Relaxed structures from a DFT study of interstitial C near the interface of SiO2 on 4H-SiC(1-100)

They can include metastable forms and reference structures, such as a clean host or a free molecule. Learned potentials proposed many of the starting structures, and made any amorphous part.

A periodic cell (C81H4O69Si112, charge -1, net moment 1 μB), relaxed in r2SCAN:
266
Lattice="12.3112 0 0 0 10.0772 0 -0.1149 0.7693 25.09" pbc="T T T"
C 4.616 7.196 0.142
Si 7.627 5.158 0.172
Si 4.541 5.283 0.172
C 7.764 7.063 0.198
C 1.502 7.185 0.235
H 3.045 10.035 0.164
Si 10.76 5.144 0.344
Si 1.491 5.294 0.31
C 10.75 7.037 0.361
C 6.083 4.577 1.046
Si 6.171 7.774 1.048
Si 6.104 2.694 1.13
Si 3.039 2.786 1.122
C 9.161 4.542 1.115
Si 3.067 7.768 1.124
C 6.176 9.658 1.149
Si 9.193 2.699 1.216
Si 12.304 2.654 1.153
C -0.001 4.54 1.168
C 3.046 4.681 1.179
Si 9.219 7.758 1.189
Si 12.289 7.764 1.175
C 3.052 9.636 1.188
C 12.242 9.642 1.187
C 9.199 9.654 1.17
Si 1.508 0.2 2.036
Si 4.602 0.208 2.016
C 1.537 2.093 2.022
C 4.562 2.106 1.998
Si 7.672 0.194 2.083
Si 10.73 0.19 2.09
C 7.641 2.09 2.057
C 10.75 2.085 2.061
C 6.154 7.123 2.842
Si 6.117 5.223 2.87
Si 9.185 5.218 2.907
Si 12.289 5.208 2.944
Si 3.053 5.258 2.943
C 3.062 7.146 2.908
C 9.212 7.114 2.937
C 12.29 7.109 2.932
Si 1.519 2.715 3.81
Si 4.579 2.718 3.793
Si 7.656 2.713 3.821
Si 10.746 2.711 3.826
C 1.518 4.605 3.832
C 4.592 4.609 3.798
C 7.649 4.601 3.791
C 10.732 4.598 3.805
Si 7.668 7.743 3.804
Si 10.752 7.739 3.83
Si 1.519 7.756 3.816
Si 4.61 7.761 3.777
C 1.506 9.644 3.81
C 4.603 9.649 3.793
C 7.673 9.631 3.835
C 10.74 9.629 3.843
Si 3.055 0.194 4.69
Si 6.131 0.195 4.704
Si 9.207 0.19 4.728
Si 12.284 0.194 4.715
C 3.051 2.091 4.688
C 6.118 2.09 4.683
C 9.203 2.088 4.704
C 12.286 2.091 4.696
Si 1.508 5.238 5.611
Si 4.592 5.239 5.58
Si 7.66 5.236 5.58
Si 10.737 5.235 5.591
C 1.514 7.132 5.593
C 4.603 7.135 5.559
C 7.667 7.127 5.574
C 10.747 7.126 5.598
Si 3.045 2.719 6.464
Si 6.127 2.715 6.457
Si 9.207 2.716 6.484
Si 12.276 2.719 6.475
C 3.054 4.609 6.486
C 6.122 4.604 6.459
C 9.202 4.605 6.471
C 12.269 4.608 6.485
Si -0.029 7.755 6.495
Si 3.062 7.755 6.472
Si 6.137 7.756 6.469
Si 9.204 7.754 6.483
C -0.03 9.643 6.484
C 3.052 9.644 6.462
C 6.136 9.643 6.472
C 9.212 9.642 6.492
C 1.5 2.095 7.339
C 4.59 2.092 7.319
C 7.663 2.091 7.348
Si 4.592 10.273 7.348
C 10.746 2.098 7.376
Si 1.511 10.275 7.362
Si 7.676 10.273 7.376
Si 10.748 10.276 7.392
Si 6.122 5.239 8.237
C 3.063 7.136 8.249
C 6.146 7.131 8.236
C 9.203 7.135 8.249
Si 3.051 5.244 8.281
Si 9.204 5.244 8.26
Si 12.257 5.243 8.277
C -0.038 7.134 8.269
Si 1.485 2.725 9.111
Si 4.592 2.722 9.078
Si 7.663 2.719 9.124
C 1.486 4.612 9.143
C 7.653 4.608 9.097
Si 4.62 7.748 9.131
Si 1.511 7.761 9.145
C 1.506 9.65 9.13
C 4.599 9.634 9.11
C 7.685 9.645 9.147
Si 10.743 2.73 9.168
C 4.604 4.61 9.166
C 10.721 4.617 9.194
Si 7.678 7.759 9.162
Si 10.726 7.759 9.175
C 10.755 9.651 9.165
C 3.048 2.071 9.901
C 6.104 2.087 9.959
C 9.193 2.087 10.009
Si 3.059 10.247 9.994
Si 6.132 10.278 9.995
C -0.02 2.129 10.057
Si -0.02 10.31 10.06
Si 9.226 10.278 10.071
Si 1.463 5.265 10.925
Si 7.645 5.256 10.852
C 1.524 7.146 10.912
C 4.659 7.132 10.911
C 7.684 7.15 10.946
C 10.704 7.153 10.943
Si 4.637 5.242 10.989
Si 10.712 5.277 11.011
Si 3.021 2.728 11.6
Si 6.059 2.692 11.72
C 3.015 4.617 11.749
Si 9.214 2.679 11.789
C 9.118 4.562 11.768
Si 3.103 7.724 11.754
Si -0.04 7.845 11.802
Si 6.161 7.816 11.822
C 3.084 9.595 11.773
C 0.015 9.713 11.814
C 6.137 9.694 11.759
Si -0.044 2.739 11.883
C 6.201 4.565 11.864
C 12.247 4.648 11.917
Si 9.216 7.828 11.92
C 9.227 9.696 11.868
C 1.593 2.075 12.618
C 4.495 2.124 12.597
C 7.595 2.119 12.63
Si 4.589 10.302 12.647
C 10.728 2.059 12.67
Si 1.573 10.251 12.656
Si 7.653 10.328 12.684
Si 10.809 10.225 12.858
O 8.707 4.926 13.153
O 3.288 6.968 13.213
Si 2.921 5.396 13.446
Si 7.161 4.448 13.528
O 6.277 7.51 13.461
O 8.841 7.534 13.513
C 11.632 7.697 13.458
H 10.682 2.475 13.682
Si 12.233 5.217 13.721
O 2.066 2.611 13.911
O 7.301 2.836 13.89
Si 3.709 2.827 14.115
O 1.465 5.438 14.142
O 11.311 6.525 14.074
H 4.62 9.845 14.051
O 7.553 9.718 14.202
O 1.767 9.763 14.197
Si 7.558 8.085 14.337
O 3.91 4.457 14.356
O 10.888 10.201 14.533
O 11.559 4.21 14.801
O 6.657 5.112 14.884
O 4.11 2.094 15.476
Si 1.783 9.011 15.619
O 2.815 7.749 15.715
O 7.557 7.777 15.932
O 0.272 8.532 15.931
Si 11.2 9.396 15.909
Si 11.239 4.301 16.379
Si 6.081 5.143 16.389
O 9.927 8.557 16.417
O 5.058 6.396 16.46
O 10.818 2.787 16.733
O 2.305 10.088 16.729
O 10.008 5.238 16.848
Si 3.981 7.521 16.823
Si 4.136 2.826 16.915
O 5.418 3.776 16.938
O 4.636 9.009 17.116
O 2.876 3.815 17.154
O 0.291 4.707 17.207
Si 8.532 8.271 17.168
O 11.466 10.411 17.153
O 7.343 5.22 17.357
Si 11.681 1.807 17.668
O 0.932 2.238 17.706
Si 3.589 10.135 17.717
O 4.175 1.556 17.929
Si 1.441 3.768 17.876
Si 8.813 5.432 17.931
O 7.856 9.563 17.945
O 8.788 7.049 18.249
O 3.231 7.098 18.207
O 8.98 4.304 19.121
O 11.171 2.085 19.159
O 3.172 9.585 19.192
O 1.678 4.157 19.427
Si 3.33 8.005 19.547
Si 8.067 10.168 19.466
O 9.646 9.796 19.632
O 7.932 1.757 19.742
O 4.82 7.767 20.127
Si 8.589 3.218 20.301
O 11.706 8.143 20.371
O 7.035 9.297 20.434
O 2.097 7.582 20.482
Si 11.288 2.122 20.752
Si 10.68 9.349 20.784
Si 1.172 4.29 20.949
Si 6.118 8.065 21.041
O 0.396 5.717 21.085
Si 0.624 7.324 21.085
O 9.867 2.756 21.198
O 6.939 6.673 21.228
O 11.523 10.666 21.231
O 0.167 3.066 21.296
O 7.771 4.176 21.377
O 2.471 4.147 21.945
O 9.624 8.929 21.924
Si 7.794 5.625 22.14
O 9.24 6.387 22.353
O 5.497 8.354 22.503
O 0.631 7.887 22.587
Si 9.359 7.858 23.065
O 2.945 8.966 23.104
Si 2.764 4.509 23.493
Si 1.418 8.792 23.647
Si 4.485 8.93 23.599
O 4.112 5.423 23.75
O 7.302 5.451 23.695
O 0.785 10.307 23.691
O 4.972 10.497 23.727
O 7.652 0.897 23.849
O 10.502 0.869 23.889
O 1.473 5.42 23.901
O 7.985 8.225 23.892
H 10.71 5.494 24.025
O 10.64 8.118 24.029
Si 6.178 1.118 24.548
Si 11.993 1.039 24.563
Si 9.075 1.205 24.595
O 2.876 3.261 24.565
O 5.966 2.729 24.737
O -0.085 2.659 24.76
O 9.084 2.828 24.803

A periodic cell (C81H4O69Si112, charge -1, net moment 1 μB), relaxed in r2SCAN:
266
Lattice="12.3112 0 0 0 10.0772 0 -0.1149 0.7693 25.09" pbc="T T T"
Si 7.617 5.182 0.224
Si 4.533 5.283 0.176
C 7.76 7.083 0.222
C 1.497 7.192 0.235
C 4.61 7.197 0.16
H 3.044 10.038 0.167
Si 1.485 5.302 0.314
Si 10.755 5.151 0.35
C 10.744 7.042 0.366
Si 6.1 2.701 1.136
Si 3.033 2.792 1.126
C 6.071 4.585 1.074
C 9.159 4.551 1.133
Si 3.062 7.773 1.126
Si 6.165 7.783 1.059
Si 9.191 2.707 1.222
Si 12.302 2.661 1.153
C -0.005 4.547 1.174
C 3.039 4.686 1.186
Si 9.22 7.772 1.197
Si 12.286 7.771 1.173
C 3.051 9.642 1.191
C 12.242 9.65 1.186
C 6.172 9.666 1.156
C 9.2 9.666 1.175
Si 1.506 0.206 2.034
Si 4.599 0.215 2.018
C 1.533 2.098 2.028
C 4.558 2.112 2.004
Si 7.671 0.201 2.084
Si 10.731 0.199 2.089
C 7.64 2.097 2.062
C 10.75 2.093 2.066
Si 6.112 5.229 2.882
Si 9.189 5.226 2.916
Si 12.29 5.214 2.944
Si 3.052 5.264 2.946
C 6.155 7.129 2.855
C 9.216 7.122 2.946
C 12.292 7.116 2.934
C 3.061 7.152 2.914
Si 1.519 2.721 3.811
Si 4.578 2.724 3.795
Si 7.659 2.72 3.823
Si 10.749 2.718 3.828
C 1.518 4.61 3.835
C 4.59 4.614 3.805
C 7.652 4.608 3.798
C 10.736 4.605 3.811
Si 10.756 7.747 3.831
Si 1.52 7.761 3.817
Si 4.611 7.767 3.78
Si 7.672 7.75 3.809
C 1.508 9.649 3.813
C 7.676 9.638 3.84
C 10.744 9.636 3.845
C 4.603 9.655 3.798
Si 3.055 0.2 4.691
Si 6.132 0.202 4.703
Si 9.212 0.197 4.728
Si 12.288 0.2 4.715
C -0.023 2.097 4.702
C 3.051 2.095 4.691
C 6.12 2.095 4.685
C 9.208 2.095 4.709
Si 1.513 5.242 5.608
Si 4.596 5.243 5.578
Si 7.667 5.242 5.581
Si 10.745 5.241 5.59
C 1.52 7.137 5.597
C 4.609 7.14 5.563
C 7.677 7.134 5.583
C 10.755 7.132 5.6
Si -0.028 2.724 6.477
Si 3.05 2.722 6.463
Si 6.133 2.721 6.455
Si 9.217 2.723 6.485
C 3.062 4.612 6.479
C 6.129 4.609 6.455
C 9.211 4.612 6.47
C 12.276 4.613 6.485
Si -0.023 7.76 6.494
Si 3.07 7.76 6.471
Si 6.143 7.762 6.468
Si 9.217 7.761 6.485
C -0.023 9.648 6.487
C 3.056 9.648 6.467
C 6.14 9.649 6.472
C 9.221 9.649 6.495
C 1.505 2.098 7.346
C 4.596 2.095 7.317
C 7.673 2.098 7.346
Si 4.597 10.277 7.348
C 10.757 2.106 7.386
Si 1.515 10.282 7.366
Si 7.681 10.281 7.368
Si 10.759 10.285 7.391
Si 6.132 5.242 8.226
C 3.077 7.136 8.249
C 6.156 7.135 8.234
Si 3.065 5.241 8.264
Si 9.217 5.247 8.253
Si 12.271 5.245 8.271
C -0.027 7.139 8.273
C 9.221 7.141 8.257
Si 1.498 2.72 9.118
Si 4.601 2.724 9.073
Si 7.675 2.727 9.12
C 1.506 4.608 9.119
C 4.617 4.613 9.15
C 7.665 4.614 9.083
Si 1.53 7.765 9.132
Si 4.633 7.75 9.135
Si 7.688 7.767 9.147
C 4.607 9.634 9.111
C 1.512 9.652 9.14
C 7.693 9.653 9.138
Si 10.762 2.737 9.181
C 10.733 4.627 9.191
Si 10.742 7.769 9.178
C 10.767 9.659 9.166
C 3.062 2.067 9.905
C 6.118 2.087 9.946
C 9.209 2.102 10.018
Si 3.07 10.247 10.002
Si 6.139 10.282 9.988
Si 9.232 10.296 10.048
C -0.004 2.121 10.094
Si -0.012 10.299 10.078
Si 7.659 5.253 10.834
Si 1.498 5.255 10.886
C 1.542 7.149 10.89
C 4.678 7.133 10.918
C 7.695 7.153 10.927
Si 4.654 5.238 10.969
Si 10.734 5.281 11.008
C 10.729 7.176 10.981
Si 3.048 2.723 11.607
Si 6.075 2.693 11.703
C 3.044 4.608 11.721
Si 9.229 2.708 11.8
C 6.211 4.564 11.826
C 9.132 4.585 11.763
Si 3.118 7.715 11.762
Si 0.004 7.802 11.776
Si 6.187 7.822 11.825
C 3.087 9.588 11.781
C 6.15 9.697 11.752
C 9.238 9.717 11.835
Si 0 2.785 11.92
C -0.019 4.671 11.854
Si 9.194 7.839 11.871
C -0.004 9.662 11.866
C 1.626 2.069 12.642
C 4.527 2.112 12.586
C 7.615 2.137 12.619
Si 4.602 10.298 12.645
C 10.754 2.11 12.725
Si 1.583 10.243 12.684
Si 7.663 10.349 12.668
Si 10.781 10.306 12.816
O 8.672 4.988 13.117
O 3.28 6.939 13.211
O 0.048 7.178 13.263
Si 2.963 5.35 13.437
Si 7.142 4.47 13.495
Si 0.038 5.551 13.549
O 6.394 7.523 13.451
O 8.98 7.587 13.495
H 10.692 2.525 13.744
O 2.139 2.52 13.948
O 7.308 2.86 13.867
H 4.639 9.836 14.048
Si 3.774 2.797 14.131
O 1.53 5.24 14.138
O 1.76 9.745 14.21
O 7.617 9.743 14.181
O 3.982 4.426 14.315
Si 7.671 8.112 14.333
O 10.832 9.804 14.376
O 6.556 5.144 14.796
C 11.135 5.252 14.81
O 4.245 2.112 15.49
O 11.115 6.371 15.675
O 2.852 7.78 15.721
Si 1.804 9.037 15.665
O 7.653 7.833 15.92
Si 11.195 9.4 15.928
O 0.294 8.594 16.002
Si 6.153 5.167 16.358
Si 11.277 4.795 16.522
O 5.131 6.423 16.5
O 11.031 3.131 16.551
O 9.939 8.719 16.674
O 2.368 10.136 16.734
O 11.507 0.63 16.806
Si 4.023 7.537 16.828
Si 4.238 2.85 16.936
O 5.521 3.813 16.981
O 2.973 3.823 17.135
O 7.569 5.228 17.074
O 4.685 9.021 17.115
O 0.493 4.92 17.207
Si 8.486 8.332 17.261
Si 11.69 2.045 17.499
O 10.218 5.187 17.723
Si 3.656 10.159 17.725
O 0.944 2.382 17.792
O 4.268 1.569 17.939
Si 1.533 3.894 17.867
O 7.726 9.61 17.992
Si 8.726 5.473 18.148
O 3.25 7.117 18.197
O 8.566 7.113 18.364
O 11.011 2.085 18.969
O 3.236 9.6 19.195
O 8.437 4.365 19.321
O 1.846 4.282 19.418
Si 3.325 8.012 19.544
Si 7.973 10.147 19.531
O 9.556 9.771 19.636
O 7.795 1.705 19.898
O 4.781 7.71 20.174
Si 8.414 3.185 20.434
O 2.059 7.633 20.447
O 11.672 8.163 20.367
O 6.995 9.223 20.499
Si 11.229 2.162 20.554
Si 10.641 9.372 20.758
Si 1.188 4.317 20.88
O 9.844 2.801 21.103
O 0.145 3.09 21.055
O 0.396 5.734 21.069
Si 0.598 7.342 21.062
Si 6.085 7.985 21.08
O 11.472 10.723 21.109
O 6.885 6.577 21.261
O 7.703 4.048 21.661
O 9.633 8.937 21.943
O 2.417 4.118 21.964
Si 7.747 5.579 22.222
O 9.188 6.377 22.389
O 5.484 8.286 22.549
O 0.624 7.892 22.576
Si 9.343 7.859 23.07
O 2.941 8.969 23.115
Si 2.738 4.505 23.493
Si 1.409 8.793 23.636
Si 4.479 8.918 23.613
O 0.775 10.309 23.682
O 4.982 10.482 23.725
O 4.091 5.417 23.759
O 7.25 5.486 23.771
O 7.652 0.908 23.856
O 10.498 0.874 23.889
O 1.458 5.425 23.911
O 7.98 8.239 23.917
H 10.7 5.492 24.035
O 10.632 8.112 24.035
Si 6.175 1.121 24.548
Si 11.989 1.046 24.556
Si 9.075 1.215 24.596
O 2.861 3.262 24.574
O 5.957 2.731 24.746
O -0.088 2.666 24.762
O 9.086 2.838 24.81

A periodic cell (C81H4O69Si112), relaxed in r2SCAN:
266
Lattice="12.3112 0 0 0 10.0772 0 -0.1149 0.7693 25.09" pbc="T T T"
Si 7.626 5.161 0.178
Si 4.541 5.284 0.176
C 7.761 7.065 0.205
C 1.502 7.186 0.241
C 4.615 7.197 0.15
H 3.046 10.036 0.169
Si 10.76 5.147 0.345
Si 1.491 5.296 0.313
C 10.748 7.039 0.366
Si 6.104 2.695 1.132
Si 3.039 2.788 1.126
C 9.16 4.544 1.119
C 6.083 4.579 1.052
Si 3.067 7.77 1.127
Si 6.169 7.776 1.052
Si 9.192 2.701 1.218
Si 12.304 2.656 1.153
C -0.001 4.542 1.171
C 3.046 4.682 1.184
Si 9.218 7.761 1.193
Si 12.288 7.766 1.177
C 3.053 9.638 1.193
C 12.242 9.644 1.191
C 6.175 9.66 1.154
C 9.198 9.657 1.174
Si 1.508 0.202 2.036
Si 4.602 0.21 2.018
C 1.537 2.095 2.026
C 4.562 2.108 2.004
Si 7.672 0.196 2.084
Si 10.729 0.192 2.09
C 7.641 2.092 2.061
C 10.75 2.087 2.064
C 6.154 7.125 2.85
Si 6.118 5.225 2.872
Si 9.185 5.22 2.908
Si 12.29 5.21 2.943
Si 3.055 5.26 2.945
C 3.064 7.148 2.915
C 9.212 7.116 2.943
C 12.291 7.111 2.937
Si 1.52 2.717 3.809
Si 4.58 2.72 3.794
Si 7.656 2.715 3.821
Si 10.746 2.713 3.826
C 1.519 4.607 3.835
C 4.593 4.611 3.804
C 7.65 4.603 3.796
C 10.732 4.6 3.808
Si 7.669 7.745 3.806
Si 10.752 7.742 3.83
Si 1.521 7.758 3.815
Si 4.613 7.763 3.781
C 1.507 9.646 3.814
C 7.673 9.633 3.84
C 10.74 9.63 3.847
C 4.604 9.651 3.799
Si 3.056 0.197 4.689
Si 6.132 0.198 4.706
Si 9.206 0.192 4.728
Si 12.284 0.196 4.712
C 3.052 2.093 4.691
C 6.119 2.092 4.689
C 9.203 2.09 4.708
C 12.287 2.093 4.698
Si 1.511 5.24 5.608
Si 4.596 5.241 5.581
Si 7.66 5.238 5.58
Si 10.737 5.237 5.588
C 1.519 7.134 5.596
C 4.608 7.138 5.57
C 7.67 7.13 5.582
C 10.747 7.128 5.603
Si 3.049 2.722 6.461
Si 6.129 2.719 6.457
Si 9.205 2.718 6.481
Si 12.277 2.72 6.47
C 3.057 4.612 6.49
C 6.124 4.607 6.466
C 9.203 4.607 6.474
C 12.271 4.609 6.485
Si -0.025 7.757 6.486
Si 3.066 7.758 6.47
Si 6.144 7.759 6.477
Si 9.205 7.756 6.485
C -0.029 9.645 6.487
C 3.054 9.647 6.467
C 6.138 9.647 6.479
C 9.211 9.643 6.497
C 1.501 2.098 7.34
C 4.591 2.096 7.323
Si 4.595 10.278 7.348
C 7.664 2.095 7.355
C 10.747 2.097 7.374
Si 1.513 10.28 7.355
Si 7.676 10.275 7.38
Si 10.747 10.278 7.385
Si 6.127 5.245 8.239
Si 3.059 5.245 8.277
Si 9.201 5.244 8.254
Si 12.261 5.243 8.265
C -0.03 7.137 8.268
C 3.071 7.138 8.256
C 6.158 7.136 8.251
C 9.206 7.136 8.262
Si 1.49 2.727 9.102
Si 4.596 2.729 9.077
Si 7.662 2.726 9.127
C 1.489 4.616 9.142
C 7.657 4.616 9.107
Si 1.522 7.765 9.127
Si 4.631 7.755 9.132
C 4.602 9.64 9.114
C 1.509 9.651 9.133
Si 10.738 2.722 9.156
C 4.607 4.617 9.173
C 10.723 4.608 9.18
Si 7.688 7.762 9.196
Si 10.73 7.767 9.152
C 7.685 9.648 9.157
C 10.753 9.653 9.169
C 3.049 2.078 9.902
C -0.019 2.124 10.048
C 6.105 2.095 9.967
C 9.194 2.084 10.015
Si -0.019 10.314 10.038
Si 3.066 10.257 9.99
Si 6.132 10.288 9.999
Si 9.216 10.273 10.075
Si 1.476 5.255 10.913
Si 7.649 5.276 10.86
C 1.546 7.146 10.92
C 4.67 7.142 10.912
C 10.724 7.122 10.915
Si 10.715 5.247 10.974
Si 4.646 5.252 10.99
C 7.711 7.164 10.998
Si 3.025 2.734 11.598
Si 6.058 2.706 11.724
Si 0.005 7.867 11.678
Si 9.202 2.695 11.783
C 3.015 4.628 11.755
C 9.124 4.57 11.764
Si 3.134 7.743 11.757
Si 6.165 7.829 11.841
C 3.082 9.609 11.772
C -0.003 9.715 11.818
C 6.134 9.71 11.764
Si -0.034 2.731 11.856
C 6.206 4.578 11.871
C 12.255 4.626 11.894
C 9.228 9.707 11.888
Si 9.276 7.835 12.056
C 1.588 2.076 12.614
C 4.488 2.143 12.605
C 7.596 2.134 12.636
C 10.732 2.098 12.677
Si 1.577 10.252 12.661
Si 4.588 10.32 12.654
Si 7.638 10.343 12.7
Si 10.773 10.31 12.801
O 8.722 4.943 13.149
C 11.2 7.477 13.062
O 3.292 6.993 13.217
Si 2.914 5.427 13.443
Si 7.17 4.467 13.53
O 6.177 7.562 13.493
O 8.71 7.55 13.604
H 10.697 2.506 13.693
Si 12.24 5.159 13.679
O 11.16 6.455 13.844
O 2.034 2.641 13.9
O 7.317 2.856 13.893
Si 3.685 2.847 14.116
O 1.427 5.542 14.1
H 4.597 9.866 14.058
O 1.722 9.687 14.178
O 7.49 9.767 14.226
O 3.863 4.477 14.375
Si 7.439 8.135 14.395
O 10.881 9.99 14.421
O 11.563 4.271 14.831
O 6.645 5.13 14.878
O 4.069 2.091 15.464
Si 1.735 8.943 15.614
O 2.76 7.682 15.729
O 0.202 8.434 15.83
Si 11.165 9.354 15.891
O 7.46 7.835 15.988
Si 11.243 4.323 16.42
Si 6.069 5.127 16.388
O 9.871 8.585 16.438
O 5.028 6.364 16.463
O 10.833 2.798 16.728
O 2.227 10.03 16.722
Si 3.947 7.484 16.832
Si 4.122 2.813 16.911
O 5.424 3.74 16.913
O 10.012 5.261 16.87
O 11.522 10.429 17.039
O 4.578 8.988 17.082
O 2.886 3.832 17.152
O 0.301 4.723 17.226
Si 8.474 8.296 17.203
O 7.339 5.213 17.342
Si 11.706 1.802 17.645
O 0.95 2.251 17.693
Si 3.531 10.106 17.699
O 4.119 1.528 17.902
Si 1.458 3.78 17.89
Si 8.795 5.441 17.944
O 7.823 9.591 17.978
O 3.22 7.07 18.227
O 8.752 7.059 18.257
O 11.184 2.015 19.136
O 8.969 4.307 19.12
O 3.131 9.563 19.176
O 1.7 4.165 19.433
Si 8.058 10.177 19.503
Si 3.319 7.991 19.561
O 9.639 9.786 19.636
O 7.928 1.763 19.768
O 4.817 7.784 20.127
Si 8.591 3.224 20.311
O 11.698 8.129 20.378
O 2.092 7.567 20.499
O 7.032 9.301 20.466
Si 11.301 2.101 20.734
Si 10.674 9.338 20.792
Si 1.18 4.284 20.956
O 0.39 5.703 21.093
Si 0.616 7.311 21.099
Si 6.112 8.062 21.055
O 9.891 2.763 21.171
O 6.932 6.668 21.23
O 11.523 10.653 21.235
O 0.185 3.043 21.263
O 7.782 4.177 21.391
O 9.616 8.932 21.932
O 2.473 4.141 21.954
Si 7.791 5.628 22.149
O 9.236 6.392 22.36
O 5.488 8.338 22.515
O 0.622 7.882 22.598
Si 9.353 7.862 23.074
O 2.941 8.963 23.109
Si 2.767 4.508 23.5
Si 4.48 8.928 23.607
O 7.298 5.454 23.703
Si 1.415 8.791 23.651
O 0.783 10.306 23.694
O 4.972 10.494 23.73
O 4.114 5.422 23.756
O 7.651 0.898 23.852
O 10.501 0.872 23.892
O 1.475 5.419 23.905
O 7.979 8.229 23.9
H 10.709 5.496 24.027
O 10.636 8.124 24.036
Si 6.176 1.119 24.549
Si 11.991 1.041 24.564
Si 9.074 1.207 24.596
O 2.877 3.26 24.572
O 5.964 2.729 24.742
O -0.085 2.661 24.762
O 9.083 2.83 24.806
